Relaxed crystal structures

CaMn4O8 (Cm), relaxed in r2SCAN+U:
{"group": "Cm", "cell": {"a": 10.658, "b": 5.805, "c": 4.922, "beta": 109.19}, "sites": [["Mn", "2a", 0, 0, 0.5], ["Mn", "4b", -0.0015, 0.2588, 0.003], ["Ca", "2a", 0.7228, 0, 0.6615], ["Mn", "2a", 0.2793, 0, 0.3449], ["O", "4b", 0.1068, 0.2157, 0.3882], ["O", "4b", 0.896, 0.2326, 0.6042], ["O", "2a", 0.0982, 0, 0.9036], ["O", "2a", 0.8999, 0, 0.0979], ["O", "2a", 0.6021, 0, 0.9588], ["O", "2a", 0.394, 0, 0.0692]]}

CaMn6O10 (C2), relaxed in PBE+U:
{"group": "C2", "cell": {"a": 5.504, "b": 14.486, "c": 5.753, "beta": 110.76}, "sites": [["Ca", "2b", 0, 0.11, 0.5], ["Mn", "2b", 0, 0.877, 0.5], ["Mn", "2a", 0, 0.0001, 0], ["Mn", "2a", 0, 0.2016, 0], ["Mn", "2a", 0, 0.4025, 0], ["Mn", "2a", 0, 0.5991, 0], ["Mn", "2a", 0, 0.8014, 0], ["O", "4c", 0.7166, 1.0012, 0.2023], ["O", "4c", 0.7414, 0.1989, 0.1705], ["O", "4c", 0.6784, 0.3989, 0.2199], ["O", "4c", 0.6942, 0.6042, 0.2028], ["O", "4c", 0.7099, 0.8048, 0.1999]]}
